Relaxed surfaces of Y2Si2O7 (P-1)

Miller indices refer to the conventional cell with roughly a = 6.6 Å, b = 6.6 Å, c = 12.0 Å, alpha = 94.5°, beta = 90.9°, gamma = 91.8°. A slab's termination, or an adsorbate's site, needn't be the most stable one. Unless it was free, the lattice is the bulk crystal's, which may come from another functional.

A (001) slab (28 O, 8 Si and 8 Y atoms), relaxed in r2SCAN with the first 19 atoms held:
44
Lattice="6.6078 0 0 -0.2125 6.6338 0 0 0 26.1685" pbc="T T F"
O 0.073 0.989 9.74
Si 2.212 4.266 9.972
Si 5.442 1.914 10.265
O 1.176 5.428 10.315
Y 2.257 0.873 10.434
Y 5.504 5.444 10.535
O 4.51 0.824 11.073
O 5.848 3.234 11.089
O 2.386 3.139 11.172
O 3.728 5.001 12.297
O 2.078 0.662 12.604
O 6.24 5.794 12.609
Si 2.907 3.663 12.731
O 3.966 2.597 13.321
Si 0.801 0.177 13.447
Y 5.947 3.649 13.448
Y 4.213 0.336 13.531
O 1.639 3.854 13.702
O 6.34 1.369 13.854
O 3.655 2.914 6.617
O 1.468 5.139 6.724
O 0.236 2.568 6.774
O 4.835 0.429 6.992
Y 3.692 4.959 7.264
Y 0.465 0.485 7.384
Si 0.6 3.952 7.475
Si 3.89 1.653 7.557
O 2.563 0.83 8.105
O 5.956 4.877 8.063
O 1.599 3.438 8.729
O 4.527 2.279 8.965
O 3.561 5.005 9.462
O 4.425 4.99 14.833
O 1.256 6.289 14.835
O 3.644 0.999 15.611
O 6.48 3.752 15.775
Y 2.21 3.791 15.98
Si 2.235 0.335 16.178
Si 5.186 4.705 16.275
Y 5.672 1.594 16.528
O 1.352 1.626 16.657
O 4.312 3.488 16.979
O 5.553 6.1 16.967
O 2.238 5.655 17.052

A (001) slab (28 O, 8 Si and 8 Y atoms), relaxed in r2SCAN with the first 12 atoms held:
44
Lattice="6.6078 0 0 -0.2125 6.6338 0 0 0 26.1685" pbc="T T F"
O 2.238 5.655 6.617
O 4.312 3.488 6.689
O 5.553 6.1 6.702
O 1.352 1.626 7.012
Y 5.672 1.594 7.14
Si 5.186 4.705 7.393
Si 2.235 0.335 7.491
Y 2.21 3.791 7.688
O 6.48 3.752 7.894
O 3.644 0.999 8.058
O 4.425 4.99 8.835
O 1.256 6.289 8.833
O 6.205 1.371 9.536
O 1.666 3.716 9.999
Si 0.703 0.296 10.124
Y 5.952 3.673 10.134
Y 4.133 0.275 10.154
O 4.007 2.586 10.454
O 6.132 5.849 10.883
Si 2.911 3.616 11.011
O 1.879 0.824 11.097
O 3.646 5.008 11.431
O 4.518 0.807 12.524
O 2.354 3.157 12.567
O 5.81 3.241 12.583
Y 5.404 5.424 13.086
O 1.058 5.514 13.134
Y 2.294 0.877 13.272
Si 5.371 1.919 13.387
Si 2.063 4.383 13.633
O -0.003 1.033 14.014
O 3.368 5.217 14.161
O 4.332 2.261 14.61
O 1.458 3.643 14.934
O 5.775 4.99 15.53
O 2.413 0.92 15.617
Si 3.747 1.769 16.102
Si 0.413 4.093 16.164
Y 0.29 0.614 16.278
Y 3.469 5.137 16.366
O 4.675 0.558 16.712
O 0.058 2.702 16.849
O 3.538 3.082 16.968
O 1.249 5.273 16.958

A (001) slab with H2O added as an adsorbate (2 H, 29 O, 8 Si and 8 Y atoms), relaxed in r2SCAN with the first 12 atoms held:
47
Lattice="6.6078 0 0 -0.2125 6.6338 0 0 0 26.1685" pbc="T T F"
O 2.238 5.655 6.617
O 4.312 3.488 6.689
O 5.553 6.1 6.702
O 1.352 1.626 7.012
Y 5.672 1.594 7.14
Si 5.186 4.705 7.393
Si 2.235 0.335 7.491
Y 2.21 3.791 7.688
O 6.48 3.752 7.894
O 3.644 0.999 8.058
O 4.425 4.99 8.835
O 1.256 6.289 8.833
O 6.204 1.372 9.533
O 1.672 3.721 10.003
Si 0.7 0.298 10.12
Y 5.959 3.679 10.135
Y 4.134 0.279 10.153
O 4.013 2.594 10.461
O 6.132 5.858 10.892
Si 2.915 3.623 11.02
O 1.882 0.831 11.082
O 3.64 5.021 11.443
O 4.514 0.811 12.546
O 2.366 3.155 12.574
O 5.824 3.246 12.561
Y 5.405 5.425 13.105
Y 2.287 0.865 13.247
O 1.077 5.506 13.151
Si 5.38 1.937 13.38
Si 2.077 4.369 13.66
O 0 1.046 14.015
O 3.385 5.169 14.217
O 4.372 2.334 14.609
O 1.394 3.587 14.903
O 5.83 5.066 15.527
O 2.421 0.95 15.559
Si 3.738 1.798 16.054
Si 0.468 4.159 16.151
Y 0.316 0.678 16.268
Y 3.596 5.161 16.461
O 4.712 0.638 16.675
O 0.03 2.836 16.948
O 1.336 5.331 16.911
O 3.448 3.064 16.953
H 5.545 3.893 18.077
O 5.075 4.691 18.431
H 4.538 4.332 19.147

A (001) slab with H2O added as an adsorbate (2 H, 29 O, 8 Si and 8 Y atoms), relaxed in r2SCAN with the first 14 atoms held:
47
Lattice="6.6078 0 0 -0.2125 6.6338 0 0 0 26.1685" pbc="T T F"
O 3.655 2.914 6.617
O 1.468 5.139 6.724
O 0.236 2.568 6.774
O 4.835 0.429 6.992
Y 3.692 4.959 7.264
Y 0.465 0.485 7.384
Si 0.6 3.952 7.475
Si 3.89 1.653 7.557
O 2.563 0.83 8.105
O 5.956 4.877 8.063
O 1.599 3.438 8.729
O 4.527 2.279 8.965
O 3.561 5.005 9.462
O 0.073 0.989 9.74
Si 2.194 4.283 9.98
Si 5.437 1.902 10.269
Y 2.328 0.852 10.416
O 1.184 5.445 10.411
Y 5.508 5.391 10.58
O 4.55 0.784 11.095
O 2.415 3.111 11.121
O 5.875 3.216 11.088
O 3.716 5.003 12.203
O 1.997 0.705 12.595
Si 2.98 3.624 12.648
O 6.241 5.745 12.83
O 4.062 2.57 13.174
Y 4.217 0.281 13.489
Y 6.004 3.572 13.526
Si 0.793 0.232 13.56
O 1.728 3.722 13.666
O 6.299 1.347 13.999
O 4.208 4.985 14.837
O 1.369 6.326 14.921
O 3.64 1.192 15.516
O 6.398 3.832 15.748
Y 2.189 3.938 15.908
Si 2.255 0.624 16.147
Si 5.109 4.781 16.218
O 1.345 1.856 16.624
Y 5.474 1.656 16.829
O 5.609 6.168 16.79
O 4.172 3.712 17.032
O 2.322 6.013 17.203
H 2.98 6.378 17.879
O 4.176 1.048 18.43
H 3.689 1.683 18.96

A (001) slab with H2O added as an adsorbate (2 H, 29 O, 8 Si and 8 Y atoms), relaxed in r2SCAN with the first 12 atoms held:
47
Lattice="6.6078 0 0 -0.2125 6.6338 0 0 0 26.1685" pbc="T T F"
O 2.238 5.655 6.617
O 4.312 3.488 6.689
O 5.553 6.1 6.702
O 1.352 1.626 7.012
Y 5.672 1.594 7.14
Si 5.186 4.705 7.393
Si 2.235 0.335 7.491
Y 2.21 3.791 7.688
O 6.48 3.752 7.894
O 3.644 0.999 8.058
O 4.425 4.99 8.835
O 1.256 6.289 8.833
O 6.207 1.375 9.533
O 1.673 3.718 9.996
Si 0.702 0.299 10.12
Y 5.96 3.677 10.135
Y 4.131 0.28 10.157
O 4.017 2.59 10.45
O 6.127 5.859 10.887
Si 2.919 3.617 11.007
O 1.883 0.825 11.087
O 3.641 5.014 11.434
O 4.499 0.817 12.562
O 2.365 3.145 12.557
O 5.809 3.244 12.585
Y 5.402 5.436 13.091
O 1.064 5.5 13.128
Y 2.263 0.872 13.266
Si 5.381 1.926 13.406
Si 2.058 4.36 13.626
O 0.004 1.025 14.013
O 3.367 5.169 14.178
O 4.388 2.308 14.656
O 1.406 3.586 14.887
O 5.797 5.04 15.532
O 2.447 0.918 15.595
Si 3.769 1.77 16.107
Si 0.426 4.111 16.127
Y 0.345 0.595 16.358
Y 3.52 5.135 16.367
O 4.695 0.566 16.741
O 0.01 2.775 16.876
O 1.315 5.247 16.908
O 3.5 3.06 17.001
H 0.837 2.141 18.269
O 1.143 1.243 18.555
H 2.082 1.34 18.746

A (001) slab with H2O added as an adsorbate (2 H, 29 O, 8 Si and 8 Y atoms), relaxed in r2SCAN with the first 14 atoms held:
47
Lattice="6.6078 0 0 -0.2125 6.6338 0 0 0 26.1685" pbc="T T F"
O 3.655 2.914 6.617
O 1.468 5.139 6.724
O 0.236 2.568 6.774
O 4.835 0.429 6.992
Y 3.692 4.959 7.264
Y 0.465 0.485 7.384
Si 0.6 3.952 7.475
Si 3.89 1.653 7.557
O 2.563 0.83 8.105
O 5.956 4.877 8.063
O 1.599 3.438 8.729
O 4.527 2.279 8.965
O 3.561 5.005 9.462
O 0.073 0.989 9.74
Si 2.197 4.28 9.982
Si 5.434 1.897 10.273
Y 2.324 0.858 10.404
O 1.188 5.438 10.422
Y 5.511 5.39 10.582
O 4.545 0.776 11.096
O 2.435 3.104 11.113
O 5.869 3.209 11.1
O 3.721 4.977 12.233
O 1.942 0.773 12.558
Si 2.982 3.587 12.655
O 6.224 5.778 12.818
O 4.072 2.54 13.197
Y 4.182 0.245 13.508
Y 6.009 3.6 13.539
Si 0.789 0.25 13.557
O 1.73 3.688 13.663
O 6.288 1.319 14.128
O 1.447 6.298 14.821
O 4.344 4.902 14.864
O 3.732 1.046 15.574
O -0.099 3.772 15.773
Y 2.272 3.876 15.947
Si 2.342 0.411 16.183
Si 5.197 4.686 16.278
Y 5.698 1.578 16.609
O 1.449 1.683 16.666
O 5.636 6.071 16.915
O 4.319 3.525 17.038
O 2.364 5.76 17.109
H 3.967 0.231 18.39
O 4.399 1.09 18.557
H 3.7 1.736 18.71

A (001) slab with H2O added as an adsorbate (2 H, 29 O, 8 Si and 8 Y atoms), relaxed in r2SCAN with the first 12 atoms held:
47
Lattice="6.6078 0 0 -0.2125 6.6338 0 0 0 26.1685" pbc="T T F"
O 2.238 5.655 6.617
O 4.312 3.488 6.689
O 5.553 6.1 6.702
O 1.352 1.626 7.012
Y 5.672 1.594 7.14
Si 5.186 4.705 7.393
Si 2.235 0.335 7.491
Y 2.21 3.791 7.688
O 6.48 3.752 7.894
O 3.644 0.999 8.058
O 4.425 4.99 8.835
O 1.256 6.289 8.833
O 6.196 1.351 9.547
O 1.672 3.724 9.972
Si 0.7 0.284 10.129
Y 5.954 3.662 10.128
Y 4.112 0.272 10.16
O 4.003 2.584 10.434
O 6.167 5.818 10.904
Si 2.915 3.626 10.986
O 1.859 0.828 11.115
O 3.658 5.003 11.434
O 4.478 0.758 12.481
O 2.342 3.185 12.522
O 5.806 3.209 12.56
Y 5.428 5.415 13.082
Y 2.193 0.977 13.296
Si 5.319 1.882 13.33
O 1.138 5.521 13.264
Si 2.163 4.364 13.668
O 6.525 1.005 14.018
O 3.472 5.092 14.291
O 4.146 2.269 14.438
O 1.49 3.424 14.847
O 5.949 4.905 15.428
O 2.308 0.996 15.735
Si 3.722 1.764 15.957
Si 0.577 4.037 16.047
O 4.76 0.599 16.338
Y 0.297 0.302 16.422
Y 3.787 5.139 16.563
O 0.013 2.721 16.899
O 1.495 5.086 16.871
O 3.869 2.998 16.963
H 5.656 2.825 17.115
O 5.497 5.683 18.031
H 5.946 5.082 18.631

A (001) slab with NH3 added as an adsorbate (3 H, 1 N, 28 O, 8 Si and 8 Y atoms), relaxed in r2SCAN with the first 12 atoms held:
48
Lattice="6.6078 0 0 -0.2125 6.6338 0 0 0 26.1685" pbc="T T F"
O 2.238 5.655 6.617
O 4.312 3.488 6.689
O 5.553 6.1 6.702
O 1.352 1.626 7.012
Y 5.672 1.594 7.14
Si 5.186 4.705 7.393
Si 2.235 0.335 7.491
Y 2.21 3.791 7.688
O 6.48 3.752 7.894
O 3.644 0.999 8.058
O 4.425 4.99 8.835
O 1.256 6.289 8.833
O 6.208 1.376 9.535
O 1.672 3.715 9.995
Si 0.703 0.3 10.121
Y 5.959 3.678 10.135
Y 4.131 0.28 10.157
O 4.018 2.59 10.448
O 6.129 5.859 10.887
Si 2.919 3.617 11.004
O 1.884 0.825 11.089
O 3.641 5.014 11.43
O 4.497 0.821 12.563
O 2.364 3.144 12.555
O 5.801 3.249 12.602
Y 5.412 5.445 13.09
O 1.07 5.5 13.127
Y 2.264 0.876 13.271
Si 5.378 1.926 13.415
Si 2.069 4.363 13.62
O 0.006 1.028 14.01
O 3.383 5.17 14.161
O 4.377 2.285 14.672
O 1.452 3.607 14.91
O 5.801 5.026 15.527
O 2.445 0.883 15.601
Si 3.767 1.728 16.121
Si 0.421 4.092 16.134
Y 3.506 5.086 16.34
Y 0.342 0.61 16.381
O 4.68 0.519 16.764
O -0.02 2.737 16.826
O 3.484 3.008 17.034
O 1.304 5.212 16.952
H 2.095 1.831 18.351
N 1.35 1.181 18.617
H 0.661 1.749 19.097
H 1.729 0.5 19.264

A (001) slab with NH3 added as an adsorbate (3 H, 1 N, 28 O, 8 Si and 8 Y atoms), relaxed in r2SCAN with the first 14 atoms held:
48
Lattice="6.6078 0 0 -0.2125 6.6338 0 0 0 26.1685" pbc="T T F"
O 3.655 2.914 6.617
O 1.468 5.139 6.724
O 0.236 2.568 6.774
O 4.835 0.429 6.992
Y 3.692 4.959 7.264
Y 0.465 0.485 7.384
Si 0.6 3.952 7.475
Si 3.89 1.653 7.557
O 2.563 0.83 8.105
O 5.956 4.877 8.063
O 1.599 3.438 8.729
O 4.527 2.279 8.965
O 3.561 5.005 9.462
O 0.073 0.989 9.74
Si 2.201 4.273 9.973
Si 5.432 1.898 10.268
Y 2.315 0.822 10.443
O 1.187 5.417 10.442
Y 5.515 5.402 10.6
O 4.547 0.779 11.097
O 2.448 3.082 11.087
O 5.871 3.21 11.095
O 3.742 4.97 12.2
O 1.961 0.724 12.626
Si 2.989 3.588 12.608
O 6.247 5.777 12.898
O 4.062 2.553 13.187
Y 4.17 0.246 13.508
Y 5.99 3.591 13.497
O 1.708 3.705 13.58
Si 0.839 0.218 13.701
O 6.307 1.326 14.175
O 4.273 4.96 14.841
O 1.492 6.31 14.988
O 3.735 1.135 15.486
O 6.44 3.824 15.734
Y 2.193 3.893 15.765
Si 5.143 4.748 16.235
Si 2.547 0.667 16.523
Y 5.634 1.618 16.585
O 1.395 1.823 16.637
O 5.56 6.115 16.93
O 4.217 3.657 17.021
O 2.223 5.708 17.175
H 2.841 5.573 17.899
N 3.613 1.179 18.003
H 3.334 2.088 18.354
H 3.654 0.565 18.81

A (001) slab with NH3 added as an adsorbate (3 H, 1 N, 28 O, 8 Si and 8 Y atoms), relaxed in r2SCAN with the first 14 atoms held:
48
Lattice="6.6078 0 0 -0.2125 6.6338 0 0 0 26.1685" pbc="T T F"
O 3.655 2.914 6.617
O 1.468 5.139 6.724
O 0.236 2.568 6.774
O 4.835 0.429 6.992
Y 3.692 4.959 7.264
Y 0.465 0.485 7.384
Si 0.6 3.952 7.475
Si 3.89 1.653 7.557
O 2.563 0.83 8.105
O 5.956 4.877 8.063
O 1.599 3.438 8.729
O 4.527 2.279 8.965
O 3.561 5.005 9.462
O 0.073 0.989 9.74
Si 2.198 4.28 9.982
Si 5.432 1.895 10.276
Y 2.327 0.859 10.396
O 1.189 5.436 10.424
Y 5.512 5.39 10.586
O 4.543 0.774 11.099
O 2.443 3.103 11.111
O 5.86 3.207 11.107
O 3.721 4.967 12.254
O 1.93 0.79 12.535
Si 2.975 3.575 12.66
O 6.221 5.782 12.81
O 4.059 2.533 13.227
Y 4.162 0.233 13.527
Si 0.787 0.258 13.539
Y 5.999 3.614 13.55
O 1.718 3.672 13.661
O 6.285 1.316 14.13
O 1.474 6.307 14.777
O 4.373 4.899 14.884
O 3.747 0.989 15.629
O -0.079 3.774 15.789
Y 2.292 3.793 15.947
Si 2.343 0.343 16.19
Si 5.206 4.673 16.31
Y 5.738 1.576 16.571
O 1.455 1.628 16.656
O 4.344 3.476 17.038
O 5.599 6.051 16.999
O 2.28 5.658 17.075
N 5.902 1.47 19.039
H 5.508 0.553 19.223
H 0.272 1.429 19.301
H 5.435 2.163 19.609

A (001) slab with NH3 added as an adsorbate (3 H, 1 N, 28 O, 8 Si and 8 Y atoms), relaxed in r2SCAN with the first 12 atoms held:
48
Lattice="6.6078 0 0 -0.2125 6.6338 0 0 0 26.1685" pbc="T T F"
O 2.238 5.655 6.617
O 4.312 3.488 6.689
O 5.553 6.1 6.702
O 1.352 1.626 7.012
Y 5.672 1.594 7.14
Si 5.186 4.705 7.393
Si 2.235 0.335 7.491
Y 2.21 3.791 7.688
O 6.48 3.752 7.894
O 3.644 0.999 8.058
O 4.425 4.99 8.835
O 1.256 6.289 8.833
O 6.204 1.372 9.533
O 1.667 3.719 10.006
Si 0.7 0.297 10.121
Y 5.956 3.678 10.135
Y 4.135 0.277 10.152
O 4.008 2.593 10.465
O 6.131 5.855 10.889
Si 2.909 3.621 11.024
O 1.882 0.828 11.084
O 3.637 5.02 11.44
O 4.522 0.811 12.534
O 2.361 3.158 12.583
O 5.821 3.25 12.56
Y 5.402 5.423 13.102
Y 2.302 0.856 13.246
O 1.068 5.507 13.151
Si 5.38 1.936 13.373
Si 2.076 4.378 13.664
O 0.007 1.053 14.003
O 3.382 5.195 14.201
O 4.364 2.317 14.601
O 1.419 3.624 14.936
O 5.809 5.044 15.535
O 2.43 0.929 15.574
Si 3.744 1.797 16.059
Y 0.31 0.678 16.244
Si 0.442 4.146 16.175
Y 3.548 5.179 16.463
O 4.713 0.635 16.685
O 0.052 2.789 16.932
O 3.462 3.071 16.951
O 1.277 5.325 16.973
H 5.394 3.936 18.305
N 4.816 4.719 18.626
H 4.127 4.298 19.242
H 5.395 5.337 19.181

A (001) slab (28 O, 8 Si and 8 Y atoms), relaxed in r2SCAN with the first 14 atoms held:
44
Lattice="6.6078 0 0 -0.2125 6.6338 0 0 0 26.1685" pbc="T T F"
O 3.655 2.914 6.617
O 1.468 5.139 6.724
O 0.236 2.568 6.774
O 4.835 0.429 6.992
Y 3.692 4.959 7.264
Y 0.465 0.485 7.384
Si 0.6 3.952 7.475
Si 3.89 1.653 7.557
O 2.563 0.83 8.105
O 5.956 4.877 8.063
O 1.599 3.438 8.729
O 4.527 2.279 8.965
O 3.561 5.005 9.462
O 0.073 0.989 9.74
Si 2.199 4.278 9.983
Si 5.431 1.895 10.277
Y 2.326 0.86 10.393
O 1.19 5.435 10.427
Y 5.512 5.39 10.584
O 4.542 0.773 11.098
O 2.449 3.102 11.111
O 5.862 3.208 11.104
O 3.72 4.965 12.258
O 1.908 0.812 12.527
Si 2.983 3.567 12.662
O 6.217 5.789 12.814
O 4.075 2.527 13.224
Y 4.147 0.224 13.53
Si 0.785 0.262 13.543
Y 6.016 3.621 13.556
O 1.73 3.655 13.668
O 6.281 1.305 14.168
O 1.501 6.309 14.754
O 4.397 4.884 14.889
O 3.749 0.996 15.632
O -0.044 3.776 15.78
Y 2.325 3.751 15.968
Si 2.353 0.321 16.188
Si 5.239 4.666 16.315
Y 5.761 1.552 16.525
O 1.444 1.593 16.655
O 4.406 3.441 17.035
O 2.311 5.622 17.039
O 5.614 6.067 16.976
